Relaxed structures from a DFT study of cyclo[CCCH2CH2CCHCH2CH] adsorbed on Rh(211)

They can include metastable forms and reference structures, such as a clean host or a free molecule. Learned potentials proposed many of the starting structures, and made any amorphous part.

A slab (C8H8Rh72), relaxed in rev-vdW-DF2 with the first 36 atoms held:
88
Lattice="10.4379 0 0 -2.0876 10.227 0 0 0 25" pbc="T T F"
Rh 9.394 0.852 6
Rh 7.307 2.557 6
Rh 5.219 4.261 6
Rh 3.131 5.966 6
Rh 1.044 7.67 6
Rh -1.044 9.375 6
Rh 3.479 0 6.778
Rh 1.392 1.704 6.778
Rh -0.696 3.409 6.778
Rh 7.654 5.114 6.778
Rh 5.567 6.818 6.778
Rh 3.479 8.523 6.778
Rh 5.915 0.852 7.556
Rh 3.827 2.557 7.556
Rh 1.74 4.261 7.556
Rh -0.348 5.966 7.556
Rh 8.002 7.67 7.556
Rh 5.915 9.375 7.556
Rh 0 0 8.334
Rh 8.35 1.704 8.334
Rh 6.263 3.409 8.334
Rh 4.175 5.114 8.334
Rh 2.088 6.818 8.334
Rh 0 8.523 8.334
Rh 2.436 0.852 9.112
Rh 0.348 2.557 9.112
Rh 8.698 4.261 9.112
Rh 6.611 5.966 9.112
Rh 4.523 7.67 9.112
Rh 2.436 9.375 9.112
Rh 6.959 0 9.89
Rh 4.871 1.704 9.89
Rh 2.783 3.409 9.89
Rh 0.696 5.114 9.89
Rh -1.392 6.818 9.89
Rh 6.959 8.523 9.89
Rh 5.225 4.245 10.619
Rh 3.113 5.96 10.63
Rh 9.382 0.842 10.668
Rh 7.302 2.542 10.653
Rh 1.025 7.658 10.659
Rh -1.06 9.368 10.66
Rh 1.371 1.696 11.399
Rh 9.725 3.404 11.406
Rh 7.633 5.095 11.421
Rh 5.558 6.788 11.391
Rh 3.454 8.486 11.407
Rh 1.371 10.205 11.406
Rh 5.926 0.846 12.175
Rh 3.828 2.552 12.169
Rh 1.732 4.265 12.176
Rh -0.351 5.97 12.202
Rh 7.965 7.655 12.203
Rh 5.919 9.378 12.189
Rh 4.173 5.131 12.938
Rh 10.426 0.006 13.049
Rh 8.357 1.709 13.041
Rh 6.264 3.386 12.993
Rh -0.037 8.523 13.03
Rh 2.081 6.846 13.141
Rh 2.403 0.886 13.704
Rh 0.345 2.571 13.726
Rh 8.684 4.255 13.716
Rh 4.504 7.72 13.711
Rh 2.362 9.431 13.688
Rh 6.532 5.891 13.832
Rh 4.838 1.7 14.41
Rh 2.837 3.454 14.438
Rh 8.994 6.758 14.431
Rh 0.736 5.112 14.464
Rh 6.938 8.427 14.51
Rh 4.777 10.181 14.487
C 3.78 5.347 14.919
C 2.549 6.101 15.073
C 5.132 5.452 15.523
C 4.346 8.513 15.606
H 5.541 4.452 15.74
H 2.241 9.015 15.773
C 5.591 7.937 16.106
C 2.357 6.934 16.331
C 2.995 8.355 16.278
H 1.282 7.082 16.527
C 5.54 6.48 16.586
H 6.179 8.592 16.79
H 6.54 6.193 16.945
H 2.763 6.366 17.185
H 3.057 8.757 17.309
H 4.864 6.413 17.466

A slab (C8H8Rh72), relaxed in rev-vdW-DF2 with the first 36 atoms held:
88
Lattice="10.4379 0 0 -2.0876 10.227 0 0 0 25" pbc="T T F"
Rh 9.394 0.852 6
Rh 7.307 2.557 6
Rh 5.219 4.261 6
Rh 3.131 5.966 6
Rh 1.044 7.67 6
Rh -1.044 9.375 6
Rh 3.479 0 6.778
Rh 1.392 1.704 6.778
Rh -0.696 3.409 6.778
Rh 7.654 5.114 6.778
Rh 5.567 6.818 6.778
Rh 3.479 8.523 6.778
Rh 5.915 0.852 7.556
Rh 3.827 2.557 7.556
Rh 1.74 4.261 7.556
Rh -0.348 5.966 7.556
Rh 8.002 7.67 7.556
Rh 5.915 9.375 7.556
Rh 0 0 8.334
Rh 8.35 1.704 8.334
Rh 6.263 3.409 8.334
Rh 4.175 5.114 8.334
Rh 2.088 6.818 8.334
Rh 0 8.523 8.334
Rh 2.436 0.852 9.112
Rh 0.348 2.557 9.112
Rh 8.698 4.261 9.112
Rh 6.611 5.966 9.112
Rh 4.523 7.67 9.112
Rh 2.436 9.375 9.112
Rh 6.959 0 9.89
Rh 4.871 1.704 9.89
Rh 2.783 3.409 9.89
Rh 0.696 5.114 9.89
Rh -1.392 6.818 9.89
Rh 6.959 8.523 9.89
Rh 9.385 0.846 10.645
Rh 7.295 2.546 10.65
Rh 1.028 7.668 10.637
Rh 5.203 4.25 10.67
Rh 3.126 5.95 10.655
Rh -1.065 9.363 10.65
Rh 1.37 1.682 11.399
Rh 9.724 3.391 11.398
Rh 7.635 5.093 11.404
Rh 5.542 6.779 11.431
Rh 3.479 8.5 11.394
Rh 1.37 10.209 11.4
Rh 5.92 0.864 12.169
Rh 3.824 2.571 12.183
Rh 1.732 4.252 12.174
Rh -0.351 5.988 12.173
Rh 8.006 7.662 12.207
Rh 5.916 9.352 12.186
Rh 8.344 1.706 13.035
Rh 6.272 3.413 13.041
Rh 2.086 6.876 13.029
Rh -0.013 8.522 13.002
Rh 8.338 10.204 13.031
Rh 4.182 5.082 13.254
Rh 2.419 0.843 13.706
Rh 0.312 2.491 13.689
Rh 8.692 4.232 13.688
Rh 6.654 5.953 13.735
Rh 2.435 9.435 13.683
Rh 4.508 7.663 13.825
Rh 4.847 1.676 14.415
Rh 0.691 5.068 14.381
Rh 6.938 8.47 14.436
Rh 4.856 10.219 14.415
Rh 2.671 3.295 14.479
Rh -1.356 6.726 14.566
C 2.902 6.881 14.934
C 3.267 5.515 15.043
H 0.402 8.46 15.754
C 0.123 6.345 15.966
H 2.654 8.732 16.028
C 3.049 4.577 16.125
C 2.375 7.662 16.125
C 0.833 7.625 16.334
C 0.504 5.064 16.481
H 3.95 4.13 16.573
H -0.279 4.332 16.706
H 2.903 7.297 17.023
C 1.875 4.752 17.115
H 0.62 7.842 17.398
H 1.778 3.801 17.662
H 2.144 5.509 17.878

A slab (C8H8Rh72), relaxed in rev-vdW-DF2 with the first 36 atoms held:
88
Lattice="10.4379 0 0 -2.0876 10.227 0 0 0 25" pbc="T T F"
Rh 9.394 0.852 6
Rh 7.307 2.557 6
Rh 5.219 4.261 6
Rh 3.131 5.966 6
Rh 1.044 7.67 6
Rh -1.044 9.375 6
Rh 3.479 0 6.778
Rh 1.392 1.704 6.778
Rh -0.696 3.409 6.778
Rh 7.654 5.114 6.778
Rh 5.567 6.818 6.778
Rh 3.479 8.523 6.778
Rh 5.915 0.852 7.556
Rh 3.827 2.557 7.556
Rh 1.74 4.261 7.556
Rh -0.348 5.966 7.556
Rh 8.002 7.67 7.556
Rh 5.915 9.375 7.556
Rh 0 0 8.334
Rh 8.35 1.704 8.334
Rh 6.263 3.409 8.334
Rh 4.175 5.114 8.334
Rh 2.088 6.818 8.334
Rh 0 8.523 8.334
Rh 2.436 0.852 9.112
Rh 0.348 2.557 9.112
Rh 8.698 4.261 9.112
Rh 6.611 5.966 9.112
Rh 4.523 7.67 9.112
Rh 2.436 9.375 9.112
Rh 6.959 0 9.89
Rh 4.871 1.704 9.89
Rh 2.783 3.409 9.89
Rh 0.696 5.114 9.89
Rh -1.392 6.818 9.89
Rh 6.959 8.523 9.89
Rh 5.204 4.263 10.633
Rh 9.381 0.838 10.668
Rh 7.304 2.544 10.651
Rh 3.119 5.96 10.651
Rh 1.043 7.667 10.654
Rh -1.047 9.364 10.653
Rh 1.373 1.682 11.395
Rh 9.718 3.387 11.416
Rh 7.643 5.099 11.404
Rh 5.555 6.791 11.41
Rh 3.476 8.501 11.395
Rh 1.383 10.208 11.391
Rh 5.918 0.838 12.185
Rh 3.836 2.558 12.171
Rh 1.736 4.267 12.17
Rh -0.351 5.961 12.189
Rh 7.993 7.645 12.183
Rh 5.923 9.381 12.191
Rh 6.233 3.413 12.991
Rh 4.157 5.123 13.009
Rh 2.082 6.823 13.027
Rh -0.001 8.515 13.03
Rh -2.074 10.204 13.035
Rh 8.356 1.674 13.201
Rh 2.46 0.83 13.699
Rh 0.431 2.507 13.686
Rh 4.513 7.652 13.699
Rh 2.422 9.35 13.701
Rh 6.573 5.949 13.811
Rh 8.746 4.22 13.856
Rh 4.844 1.656 14.431
Rh 2.795 3.372 14.41
Rh 6.913 8.492 14.428
Rh 4.799 10.134 14.448
Rh 0.711 5.069 14.476
Rh 9 6.822 14.473
C 6.898 3.537 14.875
C 7.923 2.563 15.002
C 6.512 4.744 15.609
C -0.777 4.504 15.727
H 5.445 4.784 15.873
H 0.261 2.654 16.141
C 8.862 5.636 16.205
C 8.579 2.278 16.345
H 8.898 1.226 16.408
C -0.629 3.202 16.512
C 7.431 5.339 16.679
H -1.035 6.312 16.9
H 6.972 6.276 17.029
H 7.836 2.449 17.142
H -0.439 3.426 17.579
H 7.469 4.663 17.563

A slab (C8H8Rh72), relaxed in rev-vdW-DF2 with the first 36 atoms held:
88
Lattice="10.4379 0 0 -2.0876 10.227 0 0 0 25" pbc="T T F"
Rh 9.394 0.852 6
Rh 7.307 2.557 6
Rh 5.219 4.261 6
Rh 3.131 5.966 6
Rh 1.044 7.67 6
Rh -1.044 9.375 6
Rh 3.479 0 6.778
Rh 1.392 1.704 6.778
Rh -0.696 3.409 6.778
Rh 7.654 5.114 6.778
Rh 5.567 6.818 6.778
Rh 3.479 8.523 6.778
Rh 5.915 0.852 7.556
Rh 3.827 2.557 7.556
Rh 1.74 4.261 7.556
Rh -0.348 5.966 7.556
Rh 8.002 7.67 7.556
Rh 5.915 9.375 7.556
Rh 0 0 8.334
Rh 8.35 1.704 8.334
Rh 6.263 3.409 8.334
Rh 4.175 5.114 8.334
Rh 2.088 6.818 8.334
Rh 0 8.523 8.334
Rh 2.436 0.852 9.112
Rh 0.348 2.557 9.112
Rh 8.698 4.261 9.112
Rh 6.611 5.966 9.112
Rh 4.523 7.67 9.112
Rh 2.436 9.375 9.112
Rh 6.959 0 9.89
Rh 4.871 1.704 9.89
Rh 2.783 3.409 9.89
Rh 0.696 5.114 9.89
Rh -1.392 6.818 9.89
Rh 6.959 8.523 9.89
Rh 1.05 7.654 10.62
Rh -1.062 9.369 10.63
Rh 9.375 0.84 10.659
Rh 7.29 2.55 10.66
Rh 5.207 4.251 10.669
Rh 3.127 5.951 10.653
Rh 1.366 1.668 11.407
Rh 9.721 3.387 11.406
Rh 7.634 5.105 11.399
Rh 5.55 6.813 11.406
Rh 3.458 8.505 11.421
Rh 1.383 10.197 11.391
Rh 5.877 0.838 12.204
Rh 3.831 2.56 12.189
Rh 1.75 4.256 12.175
Rh -0.347 5.961 12.17
Rh 7.995 7.675 12.176
Rh 5.912 9.379 12.202
Rh -0.003 8.541 12.94
Rh 8.313 1.705 13.03
Rh 6.25 3.416 13.05
Rh 4.181 5.119 13.04
Rh 2.088 6.796 12.993
Rh -0.007 0.03 13.141
Rh 2.416 0.902 13.712
Rh 0.274 2.614 13.688
Rh 8.665 4.296 13.704
Rh 6.607 5.981 13.726
Rh 4.508 7.665 13.717
Rh 2.356 9.3 13.834
Rh 0.663 5.11 14.411
Rh -1.338 6.864 14.439
Rh 4.819 10.167 14.432
Rh 4.85 1.609 14.511
Rh 2.69 3.365 14.486
Rh 6.998 8.522 14.465
C -0.397 8.762 14.922
C -1.628 9.515 15.075
C 0.954 8.867 15.527
C 2.256 1.698 15.605
H 1.361 7.867 15.747
H 0.152 2.205 15.773
C 3.501 1.125 16.107
C 0.265 0.123 16.331
C 0.905 1.543 16.278
H 9.628 0.273 16.525
C 1.364 9.895 16.589
H 4.085 1.781 16.795
H 2.367 9.611 16.943
H -1.419 9.781 17.186
H 0.968 1.946 17.309
H 0.693 9.828 17.472

A slab (C8H8Rh72), relaxed in rev-vdW-DF2 with the first 36 atoms held:
88
Lattice="10.4379 0 0 -2.0876 10.227 0 0 0 25" pbc="T T F"
Rh 9.394 0.852 6
Rh 7.307 2.557 6
Rh 5.219 4.261 6
Rh 3.131 5.966 6
Rh 1.044 7.67 6
Rh -1.044 9.375 6
Rh 3.479 0 6.778
Rh 1.392 1.704 6.778
Rh -0.696 3.409 6.778
Rh 7.654 5.114 6.778
Rh 5.567 6.818 6.778
Rh 3.479 8.523 6.778
Rh 5.915 0.852 7.556
Rh 3.827 2.557 7.556
Rh 1.74 4.261 7.556
Rh -0.348 5.966 7.556
Rh 8.002 7.67 7.556
Rh 5.915 9.375 7.556
Rh 0 0 8.334
Rh 8.35 1.704 8.334
Rh 6.263 3.409 8.334
Rh 4.175 5.114 8.334
Rh 2.088 6.818 8.334
Rh 0 8.523 8.334
Rh 2.436 0.852 9.112
Rh 0.348 2.557 9.112
Rh 8.698 4.261 9.112
Rh 6.611 5.966 9.112
Rh 4.523 7.67 9.112
Rh 2.436 9.375 9.112
Rh 6.959 0 9.89
Rh 4.871 1.704 9.89
Rh 2.783 3.409 9.89
Rh 0.696 5.114 9.89
Rh -1.392 6.818 9.89
Rh 6.959 8.523 9.89
Rh -1.05 9.37 10.643
Rh 9.382 0.845 10.657
Rh 7.306 2.552 10.662
Rh 5.21 4.254 10.656
Rh 3.114 5.959 10.671
Rh 1.05 7.656 10.675
Rh 1.374 1.679 11.407
Rh 9.737 3.39 11.394
Rh 7.64 5.101 11.388
Rh 5.539 6.788 11.384
Rh 3.47 8.498 11.413
Rh 1.378 10.209 11.435
Rh 5.913 0.85 12.182
Rh 3.817 2.556 12.171
Rh 1.741 4.272 12.191
Rh -0.341 5.96 12.184
Rh 7.995 7.669 12.167
Rh 5.915 9.37 12.175
Rh 0.002 0.004 13.029
Rh 8.347 1.7 13.04
Rh 6.26 3.412 13.035
Rh 4.176 5.113 13.027
Rh -0.051 8.509 12.96
Rh 2.086 6.812 13.31
Rh 0.34 2.526 13.698
Rh 8.669 4.232 13.687
Rh 6.595 5.947 13.691
Rh 4.592 7.665 13.758
Rh 2.412 0.864 13.854
Rh 2.325 9.402 13.857
Rh 4.873 1.742 14.441
Rh 2.727 3.421 14.425
Rh 8.98 6.734 14.407
Rh 7.009 8.481 14.417
Rh 0.6 5.009 14.451
Rh 4.89 10.217 14.453
C 2.262 7.746 15.139
C 3.554 8.288 15.342
C 1.163 10.144 15.453
H -0.534 8.818 15.659
C 4.226 0.756 16.171
H 0.583 6.865 16.214
C 0.408 9.044 16.196
C 4.117 9.296 16.22
C 1.254 7.748 16.277
H 3.746 1.558 16.767
H 5.017 8.983 16.771
C 5.321 0.052 16.985
H 1.797 7.675 17.235
H 0.132 9.4 17.206
H 5.973 0.817 17.436
H 2.753 9.754 17.842
